Relaxed structures from a DFT study of TiCl4 adsorbed on fluorinated anatase TiO2(101), with 5.2 terminal F and 5.2 bridging F per nm²

They can include metastable forms and reference structures, such as a clean host or a free molecule. Learned potentials proposed many of the starting structures, and made any amorphous part.

A slab (Cl4F24O84Ti49), relaxed in r2SCAN+rVV10 with the first 42 atoms held:
161
Lattice="11.3252 0 0 0 10.2475 0 0 0 36" pbc="T T F"
F 3.767 3.546 5.002
F 7.538 3.544 5.002
F 11.314 3.545 5
F 1.879 8.669 5.002
F 5.65 8.667 5.001
F 9.429 8.669 5.001
F 3.764 1.224 6.089
F 7.542 1.224 6.09
F 11.317 1.224 6.089
F 1.877 6.347 6.089
F 5.652 6.347 6.089
F 9.429 6.348 6.089
Ti 3.766 3.128 6.697
Ti 7.542 3.128 6.697
Ti 11.317 3.127 6.695
Ti 1.878 8.25 6.697
Ti 5.652 8.25 6.696
Ti 9.428 8.251 6.696
O 1.878 3.411 6.979
O 5.653 3.412 6.982
O 9.428 3.411 6.98
O 3.765 8.535 6.982
O 7.541 8.535 6.98
O 11.316 8.536 6.98
O 3.765 4.921 7.495
O 7.541 4.921 7.494
O 11.316 4.92 7.494
O 1.878 10.044 7.495
O 5.653 10.044 7.493
O 9.428 10.045 7.494
Ti 3.766 0.142 7.724
Ti 7.541 0.141 7.724
Ti 11.317 0.142 7.724
Ti 1.879 5.265 7.725
Ti 5.654 5.265 7.725
Ti 9.43 5.266 7.725
O 3.767 1.957 8.402
O 7.542 1.957 8.403
O 11.316 1.958 8.403
O 1.879 7.081 8.402
O 5.655 7.081 8.403
O 9.43 7.081 8.403
O 1.878 4.925 9.568
O 5.653 4.925 9.568
O 9.429 4.925 9.568
O 3.766 10.049 9.567
O 7.541 10.048 9.567
O 11.316 10.049 9.567
Ti 3.766 1.677 10.265
Ti 7.542 1.677 10.264
Ti 11.316 1.677 10.264
Ti 1.879 6.8 10.265
Ti 5.654 6.8 10.265
Ti 9.429 6.8 10.265
O 1.879 2.02 10.468
O 5.654 2.02 10.468
O 9.429 2.02 10.469
O 3.766 7.143 10.467
O 7.542 7.143 10.468
O 11.317 7.143 10.468
O 3.766 3.509 11.025
O 7.542 3.509 11.025
O 11.316 3.509 11.025
O 1.879 8.633 11.024
O 5.654 8.633 11.024
O 9.429 8.633 11.025
Ti 1.879 3.855 11.222
Ti 5.654 3.856 11.221
Ti 9.429 3.855 11.222
Ti 3.766 8.979 11.22
Ti 7.542 8.979 11.221
Ti 11.316 8.979 11.221
O 3.766 0.589 11.906
O 7.542 0.589 11.906
O 11.317 0.589 11.907
O 1.879 5.713 11.907
O 5.654 5.713 11.907
O 9.429 5.713 11.907
O 1.878 3.556 13.096
O 5.654 3.556 13.094
O 9.43 3.556 13.096
O 3.767 8.679 13.094
O 7.541 8.679 13.094
O 11.317 8.68 13.095
Ti 3.766 0.287 13.774
Ti 7.542 0.287 13.774
Ti 11.317 0.287 13.774
Ti 1.879 5.411 13.775
Ti 5.654 5.412 13.775
Ti 9.429 5.411 13.775
O 1.879 0.636 13.976
O 5.654 0.635 13.975
O 9.43 0.636 13.976
O 3.767 5.76 13.976
O 7.542 5.76 13.976
O 11.317 5.758 13.977
O 3.766 2.122 14.536
O 7.542 2.122 14.536
O 11.317 2.123 14.541
O 1.879 7.246 14.538
O 5.654 7.246 14.54
O 9.429 7.246 14.538
Ti 5.654 2.459 14.745
Ti 3.766 7.585 14.747
Ti 7.542 7.585 14.748
Ti 11.317 7.584 14.749
Ti 1.879 2.461 14.75
Ti 9.429 2.46 14.75
O 1.881 4.348 15.431
O 5.654 4.347 15.43
O 9.427 4.348 15.431
O 3.764 9.472 15.428
O 7.544 9.472 15.428
O 11.317 9.471 15.429
O 1.882 2.192 16.61
O 5.654 2.188 16.605
O 9.426 2.192 16.611
O 3.764 7.316 16.61
O 7.544 7.316 16.61
O 11.317 7.315 16.61
Ti 1.88 4.033 17.263
Ti 5.655 4.037 17.261
Ti 9.43 4.033 17.263
Ti 3.764 9.159 17.26
Ti 7.545 9.16 17.26
Ti 11.317 9.159 17.261
O 3.766 4.364 17.52
O 7.543 4.364 17.52
O 11.317 4.369 17.511
O 1.879 9.491 17.512
O 5.654 9.496 17.501
O 9.43 9.491 17.512
O 3.765 0.756 18.035
O 7.544 0.756 18.035
O 11.317 0.756 18.028
O 1.88 5.879 18.035
O 5.654 5.879 18.026
O 9.429 5.879 18.035
Ti 1.878 1.035 18.333
Ti 5.654 1.036 18.314
Ti 9.431 1.035 18.334
Ti 3.767 6.161 18.327
Ti 7.543 6.161 18.327
Ti 11.317 6.159 18.329
F 1.866 2.937 18.911
F 5.655 2.935 18.897
F 9.443 2.936 18.911
F 3.773 8.068 18.906
F 7.537 8.069 18.906
F 11.317 8.063 18.908
F 1.868 0.598 20.022
F 5.654 0.595 20.012
F 9.441 0.598 20.023
F 11.317 5.736 20.021
F 3.774 5.757 20.024
F 7.535 5.757 20.024
Cl 3.857 2.842 21.611
Cl 7.453 2.844 21.605
Ti 5.657 2.337 22.732
Cl 5.658 0.234 23.269
Cl 5.659 3.508 24.558

A slab (Cl4F24O84Ti49), relaxed in r2SCAN+rVV10 with the first 42 atoms held:
161
Lattice="11.3252 0 0 0 10.2475 0 0 0 36" pbc="T T F"
F 3.767 3.546 5.002
F 7.538 3.544 5.002
F 11.314 3.545 5
F 1.879 8.669 5.002
F 5.65 8.667 5.001
F 9.429 8.669 5.001
F 3.764 1.224 6.089
F 7.542 1.224 6.09
F 11.317 1.224 6.089
F 1.877 6.347 6.089
F 5.652 6.347 6.089
F 9.429 6.348 6.089
Ti 3.766 3.128 6.697
Ti 7.542 3.128 6.697
Ti 11.317 3.127 6.695
Ti 1.878 8.25 6.697
Ti 5.652 8.25 6.696
Ti 9.428 8.251 6.696
O 1.878 3.411 6.979
O 5.653 3.412 6.982
O 9.428 3.411 6.98
O 3.765 8.535 6.982
O 7.541 8.535 6.98
O 11.316 8.536 6.98
O 3.765 4.921 7.495
O 7.541 4.921 7.494
O 11.316 4.92 7.494
O 1.878 10.044 7.495
O 5.653 10.044 7.493
O 9.428 10.045 7.494
Ti 3.766 0.142 7.724
Ti 7.541 0.141 7.724
Ti 11.317 0.142 7.724
Ti 1.879 5.265 7.725
Ti 5.654 5.265 7.725
Ti 9.43 5.266 7.725
O 3.767 1.957 8.402
O 7.542 1.957 8.403
O 11.316 1.958 8.403
O 1.879 7.081 8.402
O 5.655 7.081 8.403
O 9.43 7.081 8.403
O 1.878 4.925 9.568
O 5.653 4.924 9.568
O 9.429 4.924 9.567
O 3.767 10.049 9.568
O 7.541 10.048 9.567
O 11.317 10.049 9.567
Ti 3.767 1.675 10.265
Ti 7.542 1.676 10.264
Ti 11.317 1.676 10.265
Ti 1.879 6.799 10.265
Ti 5.654 6.8 10.265
Ti 9.43 6.8 10.265
O 1.879 2.019 10.468
O 5.654 2.019 10.468
O 9.429 2.019 10.469
O 3.767 7.143 10.467
O 7.542 7.143 10.468
O 11.317 7.143 10.468
O 3.767 3.508 11.025
O 7.541 3.509 11.024
O 11.317 3.509 11.025
O 1.879 8.632 11.025
O 5.654 8.632 11.025
O 9.43 8.633 11.024
Ti 1.879 3.855 11.222
Ti 5.654 3.855 11.22
Ti 9.429 3.855 11.22
Ti 3.766 8.979 11.221
Ti 7.542 8.979 11.221
Ti 11.317 8.979 11.221
O 3.766 0.588 11.907
O 7.542 0.588 11.907
O 11.317 0.589 11.907
O 1.881 5.712 11.907
O 5.654 5.712 11.907
O 9.43 5.712 11.906
O 1.879 3.555 13.095
O 5.655 3.555 13.094
O 9.429 3.555 13.094
O 3.767 8.678 13.096
O 7.542 8.678 13.093
O 11.318 8.678 13.094
Ti 3.766 0.284 13.776
Ti 7.543 0.285 13.774
Ti 11.317 0.285 13.774
Ti 1.88 5.409 13.775
Ti 5.655 5.41 13.776
Ti 9.431 5.41 13.774
O 1.879 0.633 13.978
O 5.654 0.632 13.977
O 9.43 0.635 13.975
O 3.767 5.757 13.978
O 7.542 5.757 13.975
O 11.318 5.757 13.976
O 3.767 2.121 14.533
O 7.541 2.121 14.539
O 11.318 2.121 14.539
O 1.88 7.245 14.538
O 5.654 7.245 14.539
O 9.43 7.245 14.536
Ti 1.879 2.458 14.75
Ti 5.654 2.459 14.742
Ti 9.43 2.46 14.746
Ti 7.543 7.582 14.747
Ti 11.318 7.582 14.748
Ti 3.767 7.583 14.75
O 1.881 4.346 15.432
O 5.654 4.345 15.43
O 9.431 4.348 15.428
O 3.765 9.47 15.432
O 7.546 9.467 15.427
O 11.316 9.468 15.429
O 1.886 2.188 16.61
O 5.645 2.188 16.606
O 9.431 2.193 16.606
O 3.767 7.313 16.612
O 7.543 7.311 16.607
O 11.319 7.312 16.608
Ti 1.881 4.029 17.263
Ti 5.656 4.036 17.263
Ti 9.431 4.034 17.26
Ti 3.765 9.153 17.264
Ti 7.545 9.155 17.259
Ti 11.317 9.155 17.26
O 3.768 4.36 17.522
O 7.544 4.368 17.508
O 11.319 4.365 17.511
O 1.88 9.489 17.511
O 5.654 9.492 17.502
O 9.431 9.481 17.515
O 7.547 0.756 18.007
O 11.314 0.754 18.018
O 1.882 5.876 18.035
O 5.654 5.876 18.031
O 9.431 5.879 18.033
O 3.766 0.749 18.055
Ti 1.877 1.031 18.333
Ti 5.658 1.037 18.302
Ti 9.43 1.034 18.322
Ti 3.767 6.155 18.335
Ti 7.544 6.157 18.327
Ti 11.319 6.157 18.329
F 1.867 2.932 18.909
F 5.679 2.937 18.9
F 9.43 2.937 18.905
F 3.77 8.059 18.91
F 7.535 8.062 18.906
F 11.323 8.06 18.908
F 1.827 0.59 20.02
F 5.708 0.604 20.003
F 9.42 0.611 20.015
F 3.769 5.738 20.029
F 7.542 5.733 20.019
F 11.318 5.732 20.021
Cl 3.848 2.68 21.615
Cl 3.935 9.355 22.129
Ti 4.628 1.047 22.837
Cl 6.798 1.124 22.945
Cl 3.861 1.32 24.847

A slab (Cl4F24O84Ti49), relaxed in r2SCAN+rVV10 with the first 42 atoms held:
161
Lattice="11.3252 0 0 0 10.2475 0 0 0 36" pbc="T T F"
F 3.767 3.546 5.002
F 7.538 3.544 5.002
F 11.314 3.545 5
F 1.879 8.669 5.002
F 5.65 8.667 5.001
F 9.429 8.669 5.001
F 3.764 1.224 6.089
F 7.542 1.224 6.09
F 11.317 1.224 6.089
F 1.877 6.347 6.089
F 5.652 6.347 6.089
F 9.429 6.348 6.089
Ti 3.766 3.128 6.697
Ti 7.542 3.128 6.697
Ti 11.317 3.127 6.695
Ti 1.878 8.25 6.697
Ti 5.652 8.25 6.696
Ti 9.428 8.251 6.696
O 1.878 3.411 6.979
O 5.653 3.412 6.982
O 9.428 3.411 6.98
O 3.765 8.535 6.982
O 7.541 8.535 6.98
O 11.316 8.536 6.98
O 3.765 4.921 7.495
O 7.541 4.921 7.494
O 11.316 4.92 7.494
O 1.878 10.044 7.495
O 5.653 10.044 7.493
O 9.428 10.045 7.494
Ti 3.766 0.142 7.724
Ti 7.541 0.141 7.724
Ti 11.317 0.142 7.724
Ti 1.879 5.265 7.725
Ti 5.654 5.265 7.725
Ti 9.43 5.266 7.725
O 3.767 1.957 8.402
O 7.542 1.957 8.403
O 11.316 1.958 8.403
O 1.879 7.081 8.402
O 5.655 7.081 8.403
O 9.43 7.081 8.403
O 1.878 4.925 9.568
O 5.653 4.925 9.568
O 9.429 4.925 9.568
O 3.766 10.049 9.567
O 7.54 10.048 9.567
O 11.316 10.049 9.567
Ti 3.766 1.676 10.265
Ti 7.541 1.676 10.264
Ti 11.316 1.676 10.264
Ti 1.878 6.8 10.265
Ti 5.654 6.8 10.265
Ti 9.429 6.8 10.265
O 1.879 2.02 10.468
O 5.654 2.019 10.468
O 9.429 2.019 10.469
O 3.766 7.143 10.468
O 7.542 7.143 10.468
O 11.316 7.143 10.468
O 3.766 3.509 11.025
O 7.541 3.509 11.025
O 11.316 3.509 11.025
O 1.879 8.633 11.024
O 5.654 8.632 11.024
O 9.429 8.633 11.025
Ti 1.879 3.855 11.222
Ti 5.654 3.855 11.221
Ti 9.429 3.855 11.222
Ti 3.766 8.979 11.221
Ti 7.542 8.979 11.221
Ti 11.316 8.979 11.221
O 3.766 0.589 11.906
O 7.542 0.588 11.906
O 11.317 0.589 11.907
O 1.879 5.713 11.907
O 5.654 5.713 11.907
O 9.429 5.713 11.907
O 1.878 3.555 13.095
O 5.654 3.556 13.094
O 9.429 3.555 13.096
O 3.766 8.678 13.094
O 7.541 8.678 13.094
O 11.316 8.679 13.095
Ti 3.766 0.286 13.774
Ti 7.542 0.286 13.774
Ti 11.316 0.286 13.774
Ti 1.879 5.41 13.775
Ti 5.654 5.411 13.775
Ti 9.429 5.41 13.775
O 1.878 0.635 13.976
O 5.654 0.633 13.976
O 9.429 0.635 13.976
O 3.766 5.758 13.977
O 7.541 5.758 13.977
O 11.316 5.757 13.978
O 3.766 2.122 14.536
O 7.542 2.122 14.536
O 11.316 2.122 14.54
O 1.879 7.245 14.537
O 5.654 7.246 14.539
O 9.429 7.245 14.537
Ti 5.654 2.458 14.746
Ti 3.766 7.583 14.748
Ti 7.542 7.583 14.748
Ti 11.316 7.583 14.749
Ti 1.879 2.459 14.75
Ti 9.429 2.459 14.75
O 1.88 4.347 15.431
O 5.654 4.346 15.43
O 9.427 4.347 15.432
O 3.764 9.47 15.428
O 7.544 9.47 15.428
O 11.316 9.47 15.429
O 1.881 2.191 16.61
O 5.654 2.187 16.605
O 9.426 2.191 16.61
O 3.764 7.315 16.61
O 7.543 7.315 16.61
O 11.316 7.314 16.609
Ti 1.879 4.032 17.262
Ti 5.654 4.035 17.262
Ti 9.429 4.032 17.262
Ti 3.764 9.158 17.26
Ti 7.543 9.158 17.261
Ti 11.316 9.157 17.261
O 3.765 4.363 17.519
O 7.542 4.363 17.519
O 11.316 4.367 17.511
O 1.878 9.489 17.512
O 5.654 9.494 17.501
O 9.429 9.489 17.512
O 3.764 0.755 18.034
O 7.543 0.755 18.033
O 11.316 0.755 18.027
O 1.879 5.878 18.034
O 5.654 5.878 18.026
O 9.428 5.878 18.034
Ti 1.877 1.034 18.333
Ti 5.654 1.034 18.314
Ti 9.43 1.034 18.333
Ti 3.766 6.16 18.326
Ti 7.542 6.16 18.326
Ti 11.316 6.158 18.328
F 1.865 2.935 18.91
F 5.653 2.933 18.898
F 9.443 2.935 18.91
F 3.772 8.067 18.906
F 7.536 8.067 18.906
F 11.316 8.062 18.908
F 1.867 0.596 20.021
F 5.654 0.593 20.012
F 9.44 0.596 20.022
F 11.316 5.733 20.021
F 3.773 5.753 20.023
F 7.535 5.753 20.023
Cl 3.856 2.825 21.622
Cl 7.45 2.831 21.619
Ti 5.654 2.312 22.74
Cl 5.659 0.205 23.263
Cl 5.653 3.47 24.574

A slab (Cl4F24O84Ti49), relaxed in r2SCAN+rVV10 with the first 42 atoms held:
161
Lattice="11.3252 0 0 0 10.2475 0 0 0 36" pbc="T T F"
F 3.767 3.546 5.002
F 7.538 3.544 5.002
F 11.314 3.545 5
F 1.879 8.669 5.002
F 5.65 8.667 5.001
F 9.429 8.669 5.001
F 3.764 1.224 6.089
F 7.542 1.224 6.09
F 11.317 1.224 6.089
F 1.877 6.347 6.089
F 5.652 6.347 6.089
F 9.429 6.348 6.089
Ti 3.766 3.128 6.697
Ti 7.542 3.128 6.697
Ti 11.317 3.127 6.695
Ti 1.878 8.25 6.697
Ti 5.652 8.25 6.696
Ti 9.428 8.251 6.696
O 1.878 3.411 6.979
O 5.653 3.412 6.982
O 9.428 3.411 6.98
O 3.765 8.535 6.982
O 7.541 8.535 6.98
O 11.316 8.536 6.98
O 3.765 4.921 7.495
O 7.541 4.921 7.494
O 11.316 4.92 7.494
O 1.878 10.044 7.495
O 5.653 10.044 7.493
O 9.428 10.045 7.494
Ti 3.766 0.142 7.724
Ti 7.541 0.141 7.724
Ti 11.317 0.142 7.724
Ti 1.879 5.265 7.725
Ti 5.654 5.265 7.725
Ti 9.43 5.266 7.725
O 3.767 1.957 8.402
O 7.542 1.957 8.403
O 11.316 1.958 8.403
O 1.879 7.081 8.402
O 5.655 7.081 8.403
O 9.43 7.081 8.403
O 1.878 4.925 9.568
O 5.654 4.925 9.567
O 9.429 4.925 9.568
O 3.766 10.049 9.567
O 7.541 10.048 9.567
O 11.316 10.049 9.567
Ti 3.767 1.676 10.265
Ti 7.542 1.676 10.264
Ti 11.316 1.676 10.264
Ti 1.879 6.8 10.265
Ti 5.654 6.8 10.265
Ti 9.429 6.799 10.265
O 1.879 2.019 10.468
O 5.654 2.019 10.468
O 9.429 2.019 10.469
O 3.767 7.143 10.468
O 7.542 7.143 10.468
O 11.317 7.143 10.468
O 3.766 3.509 11.024
O 7.542 3.509 11.025
O 11.316 3.508 11.025
O 1.879 8.633 11.024
O 5.654 8.632 11.025
O 9.43 8.633 11.025
Ti 1.879 3.855 11.22
Ti 5.654 3.855 11.221
Ti 9.429 3.855 11.223
Ti 3.767 8.979 11.221
Ti 7.542 8.979 11.222
Ti 11.317 8.979 11.222
O 3.766 0.589 11.906
O 7.542 0.589 11.907
O 11.317 0.588 11.907
O 1.879 5.712 11.907
O 5.655 5.712 11.906
O 9.431 5.712 11.907
O 1.879 3.555 13.094
O 5.654 3.555 13.094
O 9.428 3.555 13.096
O 3.766 8.678 13.093
O 7.542 8.679 13.094
O 11.317 8.678 13.096
Ti 3.767 0.286 13.774
Ti 7.542 0.286 13.774
Ti 11.316 0.285 13.775
Ti 1.879 5.411 13.775
Ti 5.655 5.411 13.774
Ti 9.43 5.409 13.775
O 1.879 0.633 13.977
O 5.654 0.635 13.976
O 9.429 0.633 13.978
O 3.767 5.757 13.976
O 7.543 5.757 13.976
O 11.317 5.758 13.978
O 3.766 2.121 14.539
O 7.542 2.121 14.539
O 11.316 2.122 14.533
O 1.879 7.245 14.539
O 5.655 7.245 14.536
O 9.43 7.245 14.539
Ti 1.878 2.46 14.743
Ti 5.655 2.46 14.747
Ti 3.768 7.582 14.748
Ti 7.543 7.582 14.749
Ti 9.429 2.458 14.75
Ti 11.317 7.583 14.751
O 1.879 4.346 15.43
O 5.656 4.348 15.428
O 9.431 4.346 15.432
O 3.77 9.468 15.427
O 7.54 9.469 15.429
O 11.315 9.471 15.432
O 1.869 2.188 16.607
O 5.656 2.194 16.607
O 9.436 2.188 16.61
O 3.768 7.312 16.608
O 7.543 7.312 16.609
O 11.316 7.314 16.612
Ti 1.88 4.038 17.263
Ti 5.656 4.035 17.26
Ti 9.431 4.03 17.263
Ti 3.769 9.156 17.259
Ti 7.541 9.156 17.261
Ti 11.314 9.154 17.264
O 3.769 4.37 17.507
O 7.543 4.367 17.512
O 11.317 4.36 17.523
O 1.878 9.493 17.502
O 5.655 9.482 17.516
O 9.43 9.49 17.511
O 3.771 0.757 18.006
O 7.538 0.756 18.018
O 1.879 5.877 18.03
O 5.656 5.88 18.034
O 9.432 5.877 18.035
O 11.316 0.751 18.058
Ti 1.883 1.038 18.303
Ti 5.654 1.035 18.323
Ti 9.426 1.032 18.335
Ti 3.769 6.159 18.328
Ti 7.544 6.158 18.33
Ti 11.316 6.156 18.335
F 1.906 2.938 18.9
F 5.654 2.938 18.905
F 9.414 2.932 18.91
F 3.758 8.063 18.906
F 7.548 8.061 18.908
F 11.319 8.06 18.91
F 1.935 0.607 20.004
F 5.644 0.613 20.016
F 9.372 0.588 20.02
F 3.765 5.734 20.02
F 7.544 5.733 20.022
F 11.319 5.739 20.029
Cl 0.058 2.672 21.611
Cl 0.168 9.343 22.117
Ti 0.849 1.039 22.826
Cl 3.018 1.134 22.94
Cl 0.076 1.303 24.835
